Relaxed structures from a DFT study of the aqueous cleavage of the Si-N bond of Si(OH)-NH at a corner of the cage Si4(NH)6, whose other corners bear H (a cluster model of silicon nitride) by water; 3 further explicit waters

They can include metastable forms and fragments. Learned potentials proposed many of the starting structures.

The reactants' complex (18 H, 6 N, 5 O and 4 Si atoms, singlet), relaxed in B3LYP-D4 in a continuum of water:
33
pbc="F F F"
O -1.713 0.836 1.606
Si -1.173 -0.217 0.498
N -0.582 0.509 -0.978
Si -0.051 -0.626 -2.214
N -1.422 -1.644 -2.521
Si -2.023 -2.506 -1.124
N -0.687 -3.393 -0.416
Si 0.707 -2.431 -0.018
N 1.192 -1.575 -1.456
N 0.165 -1.183 1.091
N -2.464 -1.27 0.019
O 0.142 2.281 2.847
O 2.202 0.705 1.767
O 1.572 2.261 -0.494
O 0.419 4.288 0.952
H -1.042 1.397 2.1
H -1.273 1.174 -1.344
H 0.43 0.069 -3.421
H -1.362 -2.212 -3.37
H -3.132 -3.412 -1.473
H -0.474 -4.285 -0.871
H 1.803 -3.234 0.553
H 2.106 -1.118 -1.397
H -0.031 -1.546 2.03
H -3.044 -1.615 0.788
H 0.935 1.744 2.609
H 0.22 3.079 2.273
H 1.563 -0.014 1.531
H 2.208 1.266 0.963
H 2.033 2.403 -1.334
H 0.818 1.641 -0.699
H 1.074 4.974 1.151
H 0.883 3.653 0.353

The products' complex (18 H, 6 N, 5 O and 4 Si atoms, singlet), relaxed in B3LYP-D4 in a continuum of water:
33
pbc="F F F"
O -1.804 1.707 1.356
Si -0.994 1.347 -0.029
N -1.288 -0.297 -0.521
Si -0.388 -1.674 0.052
N 1.281 -1.221 -0.175
Si 1.76 0.197 0.729
N 1.512 -0.224 2.393
Si 0.133 -1.051 3.022
N -0.563 -1.985 1.745
N -1.042 0.137 3.546
N 0.718 1.445 0.143
O -1.59 2.449 -1.075
O 1.983 -0.894 -2.891
O -0.667 -0.32 -3.406
O -0.769 2.374 -3.64
H -1.552 1.16 2.156
H -2.291 -0.498 -0.585
H -0.785 -2.872 -0.709
H 1.894 -2.012 0.053
H 3.168 0.58 0.527
H 2.037 0.321 3.08
H 0.523 -1.933 4.148
H -1.348 -2.578 2.021
H -1.92 -0.249 3.903
H 1.068 2.393 0.296
H -0.699 0.805 4.242
H -1.256 2.46 -2.01
H 1.759 -1.025 -1.93
H 2.318 -1.753 -3.189
H 0.289 -0.561 -3.362
H -0.942 -0.332 -2.46
H 0.128 2.719 -3.765
H -0.675 1.384 -3.665

A reactant or product on its own (12 H, 6 N, 2 O and 4 Si atoms, singlet), relaxed in B3LYP-D4 in a continuum of water:
24
pbc="F F F"
N 1.19 2.148 -0.457
Si 1.793 0.573 -0.944
N 1.985 -0.409 0.464
Si 0.75 -1.446 1.116
N 0.045 -2.256 -0.243
Si -0.663 -1.201 -1.422
N 0.627 -0.174 -1.975
N -1.895 -0.344 -0.554
Si -1.723 0.38 0.997
O -3.155 0.506 1.805
O -1.277 1.963 0.9
N -0.565 -0.576 1.837
H 0.996 2.788 -1.232
H 1.791 2.65 0.202
H 3.089 0.717 -1.651
H 2.706 -0.091 1.114
H 1.362 -2.349 2.11
H 0.684 -2.935 -0.664
H -1.252 -1.895 -2.583
H 0.484 0.294 -2.873
H -2.567 0.137 -1.156
H -3.625 -0.318 1.998
H -0.406 2.087 0.425
H -0.376 -0.248 2.787
